Relaxed structures from a DFT study of these cases:
- an inhibitor layer of butanethiol (bound by BuSH → C4H9S* + H*) on bare C54-TiSi2(001)
- a full inhibitor layer of butanethiol (bound by BuSH → C4H9S* + H*) on bare C54-TiSi2(001)

They can include metastable forms and reference structures, such as a clean host or a free molecule. Learned potentials proposed many of the starting structures, and made any amorphous part.

A slab (64 Si and 32 Ti atoms), relaxed in r2SCAN+rVV10 with the first 48 atoms held:
96
Lattice="12.5473 0 0 -1.763 12.492 0 0 0 27.5" pbc="T T F"
Si 4.962 0.254 6
Ti 2.242 0.781 6
Si 12.07 1.307 6
Si 9.447 1.816 6
Ti 6.727 2.342 6
Si 4.008 2.869 6
Si 1.384 3.377 6
Ti 11.212 3.904 6
Si 8.493 4.43 6
Si 5.869 4.939 6
Ti 3.15 5.465 6
Si 0.43 5.992 6
Si 10.354 6.5 6
Ti 7.634 7.027 6
Si 4.915 7.553 6
Si 2.292 8.062 6
Ti -0.428 8.588 6
Si 9.4 9.115 6
Si 6.776 9.623 6
Ti 4.057 10.15 6
Si 1.338 10.676 6
Si -1.286 11.184 6
Ti 8.542 11.711 6
Si 5.822 12.238 6
Ti 0 0 8.127
Si 9.828 0.527 8.127
Si 7.204 1.035 8.127
Ti 4.485 1.562 8.127
Si 1.765 2.088 8.127
Si 11.689 2.596 8.127
Ti 8.97 3.123 8.127
Si 6.25 3.65 8.127
Si 3.627 4.158 8.127
Ti 0.907 4.684 8.127
Si 10.735 5.211 8.127
Si 8.112 5.719 8.127
Ti 5.392 6.246 8.127
Si 2.673 6.773 8.127
Si 0.049 7.281 8.127
Ti 9.877 7.808 8.127
Si 7.158 8.334 8.127
Si 4.534 8.842 8.127
Ti 1.815 9.369 8.127
Si -0.905 9.896 8.127
Si 9.019 10.404 8.127
Ti 6.299 10.931 8.127
Si 3.58 11.457 8.127
Si 0.956 11.965 8.127
Ti 10.759 1.561 10.247
Ti 7.181 4.684 10.246
Ti 3.603 7.808 10.247
Ti 0.026 10.93 10.247
Ti 6.273 0 10.349
Si 3.577 0.492 10.262
Si 0.946 0.982 10.292
Si 8.025 2.141 10.293
Si 5.391 2.632 10.263
Ti 2.696 3.124 10.349
Si 0 3.614 10.262
Si 9.915 4.104 10.293
Si 4.447 5.265 10.292
Si 1.814 5.755 10.262
Ti -0.881 6.245 10.349
Si 8.971 6.736 10.263
Si 6.337 7.228 10.291
Si 0.868 8.387 10.291
Si 10.785 8.877 10.263
Si 5.394 9.86 10.263
Si 2.76 10.351 10.292
Si 9.839 11.51 10.292
Si 7.206 12.001 10.263
Ti 8.088 9.369 10.35
Ti 8.431 0.83 12.392
Si 5.747 1.527 12.394
Si 3.234 1.603 12.393
Ti 0.544 2.294 12.392
Ti 4.851 3.954 12.392
Si 2.164 4.646 12.393
Si -0.35 4.722 12.393
Ti 9.509 5.415 12.392
Ti 1.274 7.076 12.391
Si 8.619 7.843 12.394
Si 11.132 7.768 12.394
Ti 5.933 8.539 12.391
Ti 10.242 10.197 12.392
Si 7.552 10.891 12.394
Si 5.036 10.966 12.395
Ti 2.356 11.665 12.391
Si 11.181 0.379 12.467
Si 10.349 2.737 12.472
Si 7.591 3.508 12.471
Si 6.766 5.865 12.468
Si 4.018 6.63 12.469
Si 3.188 8.987 12.471
Si 0.446 9.751 12.469
Si -0.394 12.109 12.469
